Relaxed structures from a DFT study of the reaction Si-CH3 + HCl → Si-Cl + CH4 of one molecule with one Si-CH3 bond in organosilicate glass (SiCOH) with one methyl group to each Si (modelled as Si22C22O33H66)

They can include metastable forms, forms that only their symmetry keeps from distorting, and reference structures, such as a clean host or a free molecule. Many lattices were held, and may come from another functional. Learned potentials proposed many of the starting structures, and made any amorphous part.

A cell of the film with the gas or its products, at a minimum along the reaction's path (22 C, 1 Cl, 67 H, 33 O and 22 Si atoms), relaxed in r2SCAN+rVV10:
145
Lattice="11.9226 0.101 -0.072 0.0994 11.7058 -0.0318 -0.0716 -0.0326 11.9666" pbc="T T T"
H 9.148 2.66 -0.057
H 9.307 7.072 0.07
O 0.674 1.344 0.325
O 4.46 4.803 0.295
O 2.153 3.537 0.456
O 6.193 0.265 0.808
Si 4.601 0.641 0.77
O 4.442 2.24 0.795
Si 9.949 10.52 1.023
Si 3.648 3.637 1.088
O 6.978 4.571 1.101
H 4.526 8.168 1.332
H 2.902 8.875 1.278
O 10.557 0.225 1.383
H 3.111 7.119 1.428
H 0.138 5.536 1.483
H 7.945 7.488 1.53
H 11.887 9.109 1.539
Si 11.718 1.326 1.623
O 8.409 10.579 1.583
C 3.511 8.09 1.741
H 10.395 8.17 1.671
O 11.036 2.776 1.862
C 10.842 9.148 1.866
Si 7.203 11.517 2.048
O 4.017 11.706 2.064
O 9.276 4.65 2.338
Si 7.744 5.172 2.396
C 0.059 5.294 2.548
C 7.665 7.012 2.472
H 6.644 7.327 2.71
Si 10.726 4.083 2.766
C 3.624 4.002 2.89
H 1.048 4.978 2.891
Cl 7.841 1.48 2.994
H 11.71 6.311 3.012
H 10.83 9.309 2.95
H 1.343 11.434 2.988
C 0.825 0.733 3.14
H 3.289 5.025 3.087
O 6.229 10.766 3.11
H 1.663 1.423 3.277
H 4.648 3.924 3.275
H 8.316 7.401 3.263
H 2.986 3.317 3.457
Si 4.664 11.163 3.469
Si 3.53 8.294 3.577
O 7.018 4.533 3.714
O 3.85 9.865 3.949
H 1.098 8.37 3.951
H 0.219 0.753 4.053
O 4.758 7.398 4.188
O 10.739 3.61 4.327
H 5.004 1.667 4.442
C 1.949 7.885 4.442
H 1.762 6.807 4.466
C 4.513 0.756 4.796
H 3.481 1.005 5.065
H 11.326 7.54 5.237
Si 7.194 4.818 5.307
H 1.985 8.239 5.479
O 6.725 6.342 5.611
H 5.032 0.426 5.702
O 8.772 4.763 5.666
Si 5.372 7.23 5.688
H 9.607 7.433 5.686
H 6.376 9.455 5.708
Si 10.132 3.887 5.807
H 5.181 3.603 6.014
H 9.173 1.642 6.056
H 6.621 2.578 6.145
C 10.622 7.579 6.073
C 6.24 3.593 6.292
C 5.795 8.866 6.428
O 4.243 6.408 6.532
H 10.684 8.576 6.521
H 0.133 11.441 6.492
H 1.892 11.347 6.603
C 9.791 2.301 6.676
O 11.173 4.812 6.655
H 4.895 9.437 6.684
H 10.707 1.764 6.932
C 0.985 11.623 7.154
Si 10.986 6.284 7.334
H 6.406 8.739 7.327
H 0.932 0.991 7.399
H 6.314 3.836 7.357
H 9.25 2.5 7.607
H 3.694 1.098 7.798
H 2.253 4.397 7.858
H 8.536 10.619 7.852
H 3.868 3.675 7.986
Si 3.935 6.146 8.106
O 0.44 6.477 8.224
O 1.023 9.046 8.261
H 4.772 11.437 8.32
C 3.222 4.472 8.364
O 9.75 6.192 8.4
O 2.91 7.285 8.635
C 4.215 0.675 8.663
Si 0.863 10.602 8.684
H 5.023 1.364 8.935
O 5.336 6.358 8.906
Si 1.353 7.609 8.947
C 8.535 10.936 8.9
H 8.48 0.322 8.957
H 7.584 10.621 9.343
H 3.055 4.287 9.431
O 7.649 7.483 9.399
O 10.046 8.583 9.407
H 5.265 9.481 9.391
O 11.35 10.889 9.356
H 11.454 3.014 9.631
Si 9.234 7.176 9.584
H 5.439 3.698 9.729
O 2.059 10.981 9.725
Si 9.954 10.168 9.786
H 7.183 3.965 9.864
H 0.47 4.378 10.007
Si 6.147 7.266 9.984
Si 3.051 0.438 10.071
H 8.897 2.478 10.14
C 5.351 8.889 10.307
O 2.286 1.844 10.356
C 6.282 3.696 10.424
C 0.004 3.512 10.488
H 4.341 8.756 10.707
H 6.412 2.684 10.816
C 1.136 7.655 10.776
H 10.013 1.401 11.013
H 5.926 9.473 11.033
C 9.061 1.93 11.069
H 11.137 3.97 11.082
H 0.122 7.933 11.073
H 8.252 1.212 11.216
C 9.577 6.404 11.217
H 1.382 6.687 11.23
H 1.826 8.397 11.192
H 9.073 5.436 11.317
H 10.65 6.235 11.341
Si 1.246 2.526 11.41
O 6.235 6.418 11.371
O 9.79 10.258 11.396
O 3.962 11.693 11.382
Si 5.954 4.873 11.802

A cell of the film after the reaction, with the volatile product taken out (21 C, 1 Cl, 63 H, 33 O and 22 Si atoms), relaxed in r2SCAN+rVV10:
140
Lattice="11.9226 0.101 -0.072 0.0994 11.7058 -0.0318 -0.0716 -0.0326 11.9666" pbc="T T T"
H 9.447 7.427 -0.006
O 4.555 4.721 0.121
O 2.176 3.616 0.256
O 0.764 1.379 0.39
O 6.125 0.198 0.59
Si 4.531 0.577 0.629
O 4.378 2.175 0.642
Si 3.666 3.616 0.914
Si 10.026 10.566 0.964
O 6.982 4.57 1.176
O 10.516 0.336 1.269
H 4.52 7.988 1.324
H 2.893 8.685 1.265
O 8.417 10.599 1.292
H 3.109 6.942 1.494
Si 11.728 1.352 1.629
H 0.127 5.584 1.603
H 8.019 7.439 1.577
C 3.513 7.925 1.754
H 11.91 9.223 1.757
Si 7.19 11.492 1.802
O 11.093 2.815 1.908
H 10.403 8.311 1.895
C 10.849 9.302 2.02
O 4.015 11.649 1.958
O 9.28 4.631 2.427
Si 7.75 5.161 2.471
C 7.7 7.002 2.526
Cl 7.784 1.49 2.718
C 3.639 3.963 2.72
C 0.05 5.325 2.665
H 6.681 7.346 2.728
Si 10.739 4.085 2.848
H 3.302 4.981 2.94
O 6.277 10.712 2.896
H 1.287 11.358 2.945
H 1.043 5.02 3.007
H 4.657 3.87 3.115
H 11.684 6.328 3.142
H 10.777 9.569 3.08
C 0.748 0.638 3.158
H 2.991 3.265 3.261
H 8.342 7.395 3.322
Si 4.729 11.105 3.33
H 1.568 1.321 3.405
Si 3.567 8.229 3.576
O 7.004 4.513 3.772
O 3.944 9.805 3.848
H 0.093 0.576 4.033
H 1.143 8.414 3.989
O 4.767 7.324 4.227
H 5.116 1.605 4.307
O 10.741 3.57 4.397
H 1.766 6.849 4.549
C 1.986 7.918 4.482
C 4.628 0.693 4.664
H 3.605 0.946 4.963
H 11.441 7.526 5.271
Si 7.174 4.771 5.37
H 9.695 7.306 5.549
H 2.051 8.307 5.505
H 5.164 0.351 5.555
O 8.749 4.687 5.731
O 6.718 6.297 5.693
Si 5.356 7.175 5.739
H 6.319 9.418 5.751
Si 10.122 3.833 5.878
C 10.655 7.524 6.03
H 9.24 1.55 6.121
H 5.148 3.555 6.053
H 6.585 2.523 6.168
H 0.128 11.358 6.248
C 6.206 3.537 6.33
H 1.885 11.22 6.371
H 10.601 8.525 6.467
C 5.737 8.827 6.468
O 4.224 6.348 6.577
O 11.141 4.774 6.733
H 4.82 9.382 6.698
C 9.808 2.243 6.752
C 0.983 11.544 6.905
H 0.959 0.919 7.101
H 10.733 1.746 7.053
Si 10.96 6.274 7.349
H 6.285 3.763 7.398
H 6.334 8.726 7.38
H 3.717 1.141 7.714
H 9.223 2.432 7.659
H 2.237 4.333 7.945
O 0.962 9.019 8.135
H 3.865 3.66 8.151
Si 3.895 6.125 8.153
H 8.348 11.286 8.233
O 0.392 6.462 8.28
H 4.801 11.506 8.292
O 9.692 6.261 8.379
C 3.191 4.461 8.467
Si 0.824 10.597 8.478
C 4.198 0.73 8.608
O 2.869 7.289 8.631
H 4.968 1.44 8.929
Si 1.313 7.637 8.921
O 5.288 6.339 8.967
O 11.309 10.97 9.122
O 9.914 8.737 9.204
C 8.486 11.238 9.318
O 7.584 7.546 9.355
H 3.009 4.334 9.54
Si 9.181 7.308 9.51
H 5.163 9.457 9.516
O 2.016 10.979 9.516
H 5.918 3.645 9.645
H 8.461 0.558 9.727
H 11.169 2.812 9.836
Si 9.986 10.268 9.759
H 7.588 10.787 9.756
Si 2.969 0.439 9.949
H 0.171 4.22 9.892
Si 6.127 7.255 10.013
H 7.616 3.861 10.108
O 2.16 1.818 10.244
C 5.286 8.838 10.41
C 11.737 3.508 10.463
C 6.614 3.627 10.488
C 1.103 7.817 10.742
H 4.289 8.663 10.824
H 6.636 2.613 10.903
H 0.101 8.147 11.03
H 1.814 8.571 11.098
H 5.86 9.416 11.142
H 11.052 3.928 11.206
H 10.686 6.446 11.24
C 9.616 6.665 11.182
H 1.326 6.877 11.26
O 3.822 11.638 11.274
Si 1.202 2.529 11.354
H 9.073 5.742 11.408
O 6.349 6.373 11.363
O 10.145 10.155 11.373
Si 6.082 4.825 11.786

A cell of the film after the reaction, with the volatile product taken out (21 C, 1 Cl, 63 H, 33 O and 22 Si atoms), relaxed in r2SCAN+rVV10:
140
Lattice="11.9226 0.101 -0.072 0.0994 11.7058 -0.0318 -0.0716 -0.0326 11.9666" pbc="T T T"
H 9.59 7.332 -0.016
O 4.496 4.73 0.088
O 2.111 3.64 0.219
O 0.777 1.36 0.4
O 6.122 0.312 0.73
Si 4.514 0.621 0.72
O 4.292 2.208 0.726
Si 3.585 3.665 0.912
Si 9.973 10.59 1.002
O 10.476 0.371 1.216
O 6.896 4.523 1.19
H 11.844 5.781 1.335
H 3.013 8.788 1.269
H 3.269 7.043 1.431
H 4.655 8.131 1.362
O 8.38 10.641 1.391
H 8.004 7.398 1.495
Si 11.694 1.37 1.607
O 11.081 2.849 1.84
C 3.635 8.024 1.75
H 11.868 9.239 1.762
Si 7.176 11.548 1.928
H 10.343 8.38 2.012
O 3.982 11.667 2.029
C 10.825 9.361 2.074
O 9.214 4.597 2.397
C 11.877 5.516 2.398
Si 7.694 5.149 2.451
C 7.672 6.991 2.454
H 6.66 7.358 2.646
C 3.527 4.087 2.701
H 0.983 5.144 2.714
Si 10.717 4.134 2.757
Cl 7.824 1.497 2.895
H 3.186 5.111 2.876
H 11.612 6.408 2.976
O 6.245 10.763 3.004
H 1.172 11.366 2.998
H 4.54 4.013 3.115
H 10.813 9.672 3.124
C 0.654 0.661 3.178
H 8.318 7.391 3.245
H 2.874 3.41 3.262
H 1.484 1.327 3.437
Si 4.687 11.142 3.414
Si 3.609 8.254 3.584
O 6.955 4.555 3.78
H 1.163 8.316 3.896
O 3.914 9.833 3.932
H 11.893 0.734 3.961
O 4.818 7.37 4.245
O 10.82 3.675 4.32
H 5.027 1.663 4.356
H 1.834 6.765 4.44
C 2.008 7.845 4.41
C 4.553 0.75 4.728
H 3.523 0.99 5.013
H 11.487 7.47 5.246
Si 7.201 4.801 5.369
H 2.016 8.207 5.446
H 5.089 0.436 5.63
H 9.738 7.361 5.561
O 8.794 4.731 5.65
O 6.742 6.317 5.73
Si 10.163 3.87 5.795
Si 5.385 7.204 5.764
H 6.344 9.451 5.798
H 9.267 1.586 5.913
C 10.719 7.525 6.022
H 5.223 3.551 6.112
H 6.675 2.535 6.155
C 6.291 3.541 6.352
H 10.738 8.533 6.448
H 0.148 11.354 6.37
C 5.767 8.848 6.509
H 1.904 11.223 6.488
C 9.84 2.238 6.582
O 4.234 6.382 6.58
O 11.161 4.769 6.717
H 4.85 9.397 6.75
H 10.769 1.724 6.839
C 1.002 11.533 7.029
H 0.972 0.905 7.247
Si 10.976 6.265 7.341
H 6.406 3.749 7.421
H 6.368 8.739 7.417
H 9.265 2.37 7.505
H 3.742 1.06 7.757
H 2.27 4.308 7.873
H 3.899 3.632 8.069
Si 3.91 6.102 8.149
O 0.983 8.987 8.216
H 8.477 11.294 8.177
O 9.68 6.254 8.336
O 0.387 6.431 8.311
C 3.221 4.42 8.406
H 4.849 11.45 8.352
Si 0.855 10.559 8.587
C 4.235 0.672 8.654
O 2.872 7.232 8.674
H 4.997 1.399 8.957
O 5.305 6.308 8.963
Si 1.32 7.586 8.973
O 9.938 8.7 9.238
O 11.352 10.924 9.258
C 8.521 11.208 9.268
O 7.596 7.528 9.374
H 3.029 4.258 9.472
Si 9.192 7.27 9.506
H 5.15 9.415 9.524
H 5.878 3.599 9.645
H 7.595 10.736 9.611
O 2.065 10.925 9.612
H 8.457 0.515 9.719
H 11.196 2.64 9.762
H 0.136 4.085 9.781
Si 9.985 10.228 9.803
Si 3.016 0.401 10.008
Si 6.135 7.223 10.018
H 7.571 3.78 10.139
O 2.201 1.784 10.267
C 11.717 3.386 10.374
C 5.29 8.803 10.42
C 6.558 3.572 10.502
C 1.107 7.73 10.798
H 6.55 2.561 10.925
H 4.302 8.626 10.853
H 10.993 3.806 11.08
H 10.705 6.27 11.136
C 9.653 6.569 11.148
H 0.105 8.058 11.088
H 5.874 9.389 11.139
H 1.821 8.472 11.173
Si 1.193 2.494 11.333
H 1.322 6.778 11.297
O 3.877 11.646 11.343
H 9.057 5.684 11.393
O 6.352 6.329 11.36
O 10.028 10.109 11.423
Si 6.032 4.791 11.781

A cell of the film with the gas or its products, at a minimum along the reaction's path (22 C, 1 Cl, 67 H, 33 O and 22 Si atoms), relaxed in r2SCAN+rVV10:
145
Lattice="11.7805 -0.0868 0.4694 -0.0951 12.0112 -0.5051 0.4679 -0.5009 11.1745" pbc="T T T"
O 1.154 5.647 -0.07
O 0.812 11.009 0.267
C 10.38 0.357 0.469
H 10.804 1.366 0.456
Si 2.688 5.669 0.497
H 7.839 9.279 0.619
Si 2.378 10.875 0.683
O 3.107 7.197 0.85
H 7.414 11.733 0.948
C 8.736 8.802 1.029
O 7.436 2.703 1.091
H 3.215 1.198 1.206
H 10.393 3.713 1.228
H 9.419 5.183 1.289
H 10.028 0.155 1.486
H 8.42 7.891 1.55
H 2.765 3.495 1.667
H 5.452 8.74 1.732
O 2.472 9.636 1.724
H 9.17 9.487 1.76
C 3.192 0.38 1.933
C 9.71 4.293 1.858
H 0.819 1.505 1.987
C 2.865 4.546 1.954
Si 3.111 8.2 2.146
H 4.231 0.142 2.179
H 6.186 0.582 2.225
H 6.474 10.93 2.23
C 6.997 -0.127 2.409
Si 8.218 3.332 2.38
H 3.867 4.665 2.384
C 4.889 8.438 2.624
C 0.225 2.065 2.711
H 0.534 3.113 2.682
H 10.279 4.636 2.729
H 2.131 4.744 2.737
H 6.745 5.266 2.713
H 2.707 0.725 2.846
H 10.959 1.934 2.872
H 1.074 7.127 2.958
H 5.343 7.506 2.984
H 11.314 9.087 3.064
O 8.668 2.039 3.285
C 7.029 4.398 3.321
O 9.327 11.565 3.334
C 2.006 7.457 3.433
H 5.027 9.203 3.393
H 6.12 3.841 3.571
Si 8.145 0.549 3.671
H 9.792 8.536 3.788
H 2.456 6.583 3.913
C 10.695 9.125 3.968
H 1.747 8.167 4.22
H 3.459 11.112 4.222
H 7.461 4.76 4.261
Si 0.341 1.398 4.412
Si 10.329 10.869 4.42
O 11.712 11.718 4.44
H 4.755 0.39 4.54
H 7.684 9.054 4.664
H 11.248 8.643 4.779
O 1.827 1.606 5.027
O 7.394 0.641 5.113
H 4.15 4.931 5.071
H 0.728 5.006 5.065
H 4.299 7.393 5.172
C 4.105 -0.115 5.26
H 6.62 10.309 5.306
H 1.406 9.91 5.388
H 4.645 11.417 5.506
C 7.256 9.463 5.587
O 11.022 2.081 5.789
O 9.628 10.974 5.901
H 5.538 5.577 5.988
Cl 3.961 8.318 5.99
H 6.615 8.693 6.019
Si 2.937 1.049 6.075
O 6.243 2.788 6.09
C 1.139 5.034 6.081
C 4.593 5.03 6.069
H 1.796 5.906 6.148
H 1.736 4.128 6.227
H 7.763 6.62 6.301
Si 7.245 1.566 6.423
C 1.036 9.774 6.408
O 3.672 2.379 6.64
H 3.914 5.611 6.694
H 1.077 8.711 6.654
Si 8.601 10.007 6.726
Si 4.92 3.39 6.819
O 8.651 2.148 6.922
H 11.764 9.987 6.889
Si 10.236 2.381 7.172
O 2.2 0.32 7.327
H 8.261 5.232 7.272
C 8.01 6.295 7.319
O 9.466 8.751 7.265
O 10.406 3.966 7.488
O 10.853 6.558 7.548
O 6.551 0.679 7.591
Si 1.937 10.887 7.558
Si 11.541 5.093 7.753
H 7.118 6.411 7.942
Si 9.444 7.277 7.945
O 3.425 10.337 7.963
O 8.023 10.809 8.028
H 6.103 8.493 8.085
H 10.711 0.309 8.395
O 5.211 3.537 8.408
H 1.426 7.86 8.468
C 10.852 1.379 8.575
H 2.78 6.735 8.664
H 11.919 1.551 8.75
Si 7.016 -0.085 8.948
H 7.936 3.854 8.883
H 4.826 7.594 8.921
O 1.074 11.129 8.905
C 5.461 8.481 8.968
H 2.372 2.478 9.133
Si 4.522 10.055 9.137
O 5.612 11.272 9.119
C 1.97 7.249 9.193
O 12.038 4.936 9.303
H 3.416 1.111 9.538
H 10.311 1.639 9.488
O 9.408 7.452 9.56
C 3.125 2.121 9.842
H 6.112 8.382 9.846
Si 4.586 3.239 9.88
C 8.196 3.801 9.942
H 2.421 7.916 9.932
O 7.688 0.956 9.982
H 9.287 3.765 10.021
Si 0.836 6.03 9.983
H 7.86 4.736 10.409
O 11.252 9.192 10.373
O 4.174 4.691 10.494
O 3.748 10.035 10.552
Si 12.003 10.605 10.683
H 2.645 2.055 10.824
Si 7.377 2.368 10.751
O 5.761 2.584 10.796
Si 10.345 7.914 10.813
H 9.989 -0.165 10.966
O 11.365 6.693 11.185

A cell of the film with the gas or its products, at a minimum along the reaction's path (22 C, 1 Cl, 67 H, 33 O and 22 Si atoms), relaxed in r2SCAN+rVV10:
145
Lattice="11.7805 -0.0868 0.4694 -0.0951 12.0112 -0.5051 0.4679 -0.5009 11.1745" pbc="T T T"
C 6.008 7.353 -0.006
O 1.041 5.643 0.206
O 10.883 7.27 0.204
H 5.53 8.312 0.202
O 0.848 11.144 0.23
C 10.286 0.346 0.563
H 10.649 1.378 0.561
H 7.917 9.517 0.714
Si 2.369 10.818 0.682
Si 2.573 5.564 0.77
H 6.259 6.879 0.946
C 8.793 9.009 1.131
H 7.343 11.837 1.133
O 3.073 7.07 1.157
O 7.354 2.759 1.289
H 3.493 1.025 1.352
H 10.251 3.869 1.44
H 9.236 5.312 1.527
H 9.965 0.103 1.581
H 8.43 8.143 1.695
O 2.266 9.526 1.678
H 9.277 9.697 1.827
H 4.12 11.861 1.946
C 3.265 0.211 2.049
H 2.611 3.391 1.955
H 0.765 1.558 2.071
C 9.556 4.422 2.082
C 2.741 4.443 2.224
Si 2.878 8.18 2.317
H 6.107 0.635 2.445
H 6.438 10.982 2.406
C 6.937 -0.059 2.604
Si 8.093 3.411 2.591
H 3.757 4.553 2.624
H 0.325 3.161 2.696
C 0.11 2.092 2.765
H 2.681 0.608 2.882
H 10.858 1.856 2.916
H 6.532 5.291 2.949
H 2.037 4.667 3.03
H 10.119 4.767 2.956
Cl 4.73 8.64 3.111
H 11.291 9.172 3.185
H 0.912 7.083 3.289
O 8.577 2.129 3.494
C 6.86 4.421 3.533
O 9.292 11.673 3.5
C 1.855 7.487 3.674
H 5.977 3.821 3.778
Si 8.081 0.625 3.863
H 9.749 8.648 3.882
C 10.662 9.217 4.081
H 2.409 6.674 4.153
H 1.624 8.226 4.44
H 3.505 11.237 4.417
Si 0.288 1.494 4.487
H 7.277 4.782 4.479
Si 10.308 10.958 4.556
H 4.741 0.555 4.684
H 7.639 9.105 4.826
H 11.191 8.716 4.896
O 1.802 1.756 5.013
O 11.789 -0.203 5.08
O 7.335 0.687 5.313
H 0.817 4.982 5.318
H 4.207 5.154 5.283
C 4.092 0.07 5.418
H 1.429 10.033 5.432
H 6.565 10.305 5.542
H 4.632 11.68 5.709
C 7.245 9.48 5.779
O 10.992 2.175 5.896
O 9.622 11.03 6.043
Si 2.858 1.228 6.132
H 5.61 5.689 6.221
H 6.662 8.672 6.226
O 6.153 2.823 6.304
C 1.191 5.035 6.346
C 4.638 5.192 6.288
H 1.844 5.91 6.416
H 7.941 6.537 6.374
H 1.787 4.139 6.532
C 1.204 9.77 6.471
Si 7.195 1.63 6.612
O 3.554 2.563 6.742
H 1.635 8.787 6.683
H 3.989 5.807 6.917
Si 8.621 10.044 6.874
O 8.61 2.258 7.029
Si 4.848 3.507 6.997
H 11.898 9.598 7.039
O 2.023 0.491 7.32
Si 10.201 2.456 7.283
C 8.067 6.349 7.446
O 9.523 8.799 7.386
H 4.884 8.336 7.473
O 10.396 4.031 7.635
H 8.247 5.279 7.574
Si 1.865 11.072 7.589
O 10.91 6.606 7.706
O 6.575 0.737 7.818
Si 11.547 5.123 7.955
H 7.131 6.602 7.951
Si 9.497 7.328 8.075
O 3.375 10.699 8.072
O 8.068 10.837 8.191
H 10.763 0.358 8.421
C 5.135 8.498 8.525
O 5.088 3.588 8.6
H 1.503 7.763 8.64
H 6.224 8.492 8.629
C 10.781 1.42 8.674
H 2.792 6.57 8.923
O 0.922 11.271 8.886
H 11.805 1.676 8.962
H 7.902 3.772 9.017
Si 7.04 -0.09 9.137
H 4.749 7.657 9.103
Si 4.454 10.102 9.125
H 2.308 2.341 9.326
O 5.655 11.196 9.271
C 2.003 7.159 9.405
H 10.133 1.569 9.542
O 11.963 4.953 9.531
H 3.44 1.018 9.629
O 9.443 7.505 9.689
C 3.102 1.992 9.993
Si 4.501 3.18 10.059
C 8.165 3.749 10.076
H 2.478 7.836 10.119
O 7.676 0.914 10.228
H 9.256 3.699 10.155
Si 0.79 6.03 10.211
O 11.319 9.218 10.418
H 7.843 4.7 10.516
H 5.781 6.212 10.627
H 7.382 7.01 10.584
O 3.751 9.906 10.574
O 4.015 4.573 10.745
Si 11.966 10.683 10.706
Si 7.334 2.354 10.933
O 5.714 2.544 10.932
Si 10.372 8 10.935
H 2.663 1.847 10.987
H 9.885 -0.212 11.076

A cell of the film after the reaction, with the volatile product taken out (21 C, 1 Cl, 63 H, 33 O and 22 Si atoms), relaxed in r2SCAN+rVV10:
140
Lattice="11.7805 -0.0868 0.4694 -0.0951 12.0112 -0.5051 0.4679 -0.5009 11.1745" pbc="T T T"
O 1.031 5.588 0.105
O 0.805 10.841 0.341
C 10.404 0.26 0.575
H 10.838 1.264 0.59
Si 2.389 10.875 0.71
Si 2.499 5.675 0.811
H 7.917 9.429 0.775
H 2.852 1.282 1.044
C 8.788 8.882 1.148
H 10.174 3.672 1.232
O 2.739 7.235 1.206
H 7.232 11.753 1.171
O 7.168 2.772 1.289
H 9.242 5.17 1.324
H 10.047 0.035 1.586
H 8.419 8.006 1.692
H 4.188 0.448 1.82
C 3.096 0.503 1.771
Cl 5.355 8.482 1.755
C 9.544 4.282 1.89
H 9.31 9.531 1.853
O 2.635 9.776 1.895
H 2.495 3.563 2.109
H 0.737 1.57 2.154
Si 3.344 8.356 2.197
C 2.653 4.625 2.316
H 6.042 0.61 2.502
Si 8.07 3.36 2.52
H 6.338 10.957 2.487
C 6.856 -0.105 2.652
H 10.175 4.625 2.718
H 3.677 4.728 2.697
H 2.725 0.802 2.754
H 0.341 3.156 2.843
H 10.841 1.897 3.012
H 6.667 5.325 3.022
H 1.965 4.923 3.114
H 11.237 9.12 3.164
C 11.877 2.004 3.337
O 8.571 2.057 3.383
O 9.228 11.609 3.52
C 6.982 4.429 3.571
Si 8.044 0.594 3.859
H 6.084 3.881 3.873
H 9.752 8.54 3.943
C 3.16 7.917 3.971
C 10.648 9.151 4.088
H 3.693 6.989 4.2
H 2.104 7.781 4.227
H 3.401 11.276 4.222
H 7.49 4.748 4.488
H 4.647 0.597 4.572
Si 0.232 1.427 4.57
H 3.569 8.705 4.613
Si 10.255 10.887 4.564
H 11.239 8.69 4.885
H 7.443 8.964 4.958
O 11.734 -0.271 5.095
H 0.513 5.045 5.13
O 1.711 1.677 5.19
H 4.055 4.933 5.172
C 4.04 0.035 5.288
O 7.313 0.761 5.307
H 1.373 9.911 5.434
H 6.562 10.398 5.49
H 4.623 11.551 5.484
C 7.104 9.516 5.843
O 10.887 2.074 5.945
H 5.427 5.637 6.049
O 9.567 10.95 6.049
C 1.008 5.061 6.108
H 1.671 5.931 6.13
Si 2.86 1.118 6.196
H 1.617 4.155 6.19
C 4.482 5.097 6.166
O 6.15 2.863 6.413
H 7.707 6.597 6.411
H 6.402 8.874 6.383
C 1.121 9.668 6.471
Si 7.149 1.619 6.659
H 3.793 5.731 6.73
H 1.401 8.627 6.656
O 3.566 2.443 6.813
Si 8.537 10.016 6.9
Si 4.78 3.498 7.024
H 11.814 9.654 7.047
O 8.563 2.167 7.177
O 2.169 0.296 7.419
Si 10.158 2.386 7.358
H 8.225 5.201 7.365
C 7.956 6.259 7.424
O 9.382 8.729 7.397
Si 1.951 10.844 7.618
O 10.345 3.973 7.655
O 10.797 6.561 7.735
O 6.476 0.67 7.794
Si 11.493 5.094 7.874
H 5.083 7.895 7.924
H 7.059 6.349 8.043
O 3.452 10.317 7.992
Si 9.363 7.257 8.082
O 8.047 10.855 8.213
H 10.686 0.316 8.56
O 4.95 3.752 8.619
H 1.484 7.742 8.572
C 10.818 1.387 8.743
H 11.886 1.571 8.899
C 5.326 8.323 8.902
H 7.71 3.847 9.035
H 2.841 6.657 8.951
H 6.414 8.431 8.973
O 1.102 11.052 8.986
Si 6.975 -0.106 9.134
Si 4.503 9.952 9.181
H 2.132 2.819 9.306
O 5.616 11.138 9.264
O 12.074 4.895 9.389
C 1.978 7.185 9.374
H 3.046 1.338 9.612
H 10.29 1.638 9.667
O 9.284 7.447 9.695
H 5.023 7.6 9.666
C 2.845 2.345 9.988
Si 4.389 3.343 10.092
C 7.987 3.796 10.09
H 9.079 3.755 10.149
Si 0.792 5.983 10.111
H 2.351 7.905 10.106
O 7.57 0.942 10.207
O 11.244 9.118 10.377
H 7.663 4.734 10.56
O 3.714 9.909 10.591
Si 12.012 10.505 10.745
Si 7.18 2.365 10.918
O 5.555 2.519 10.871
O 4.101 4.739 10.897
Si 10.298 7.894 10.894
H 2.345 2.258 10.959
H 10.012 -0.234 11.072
O 11.283 6.639 11.242
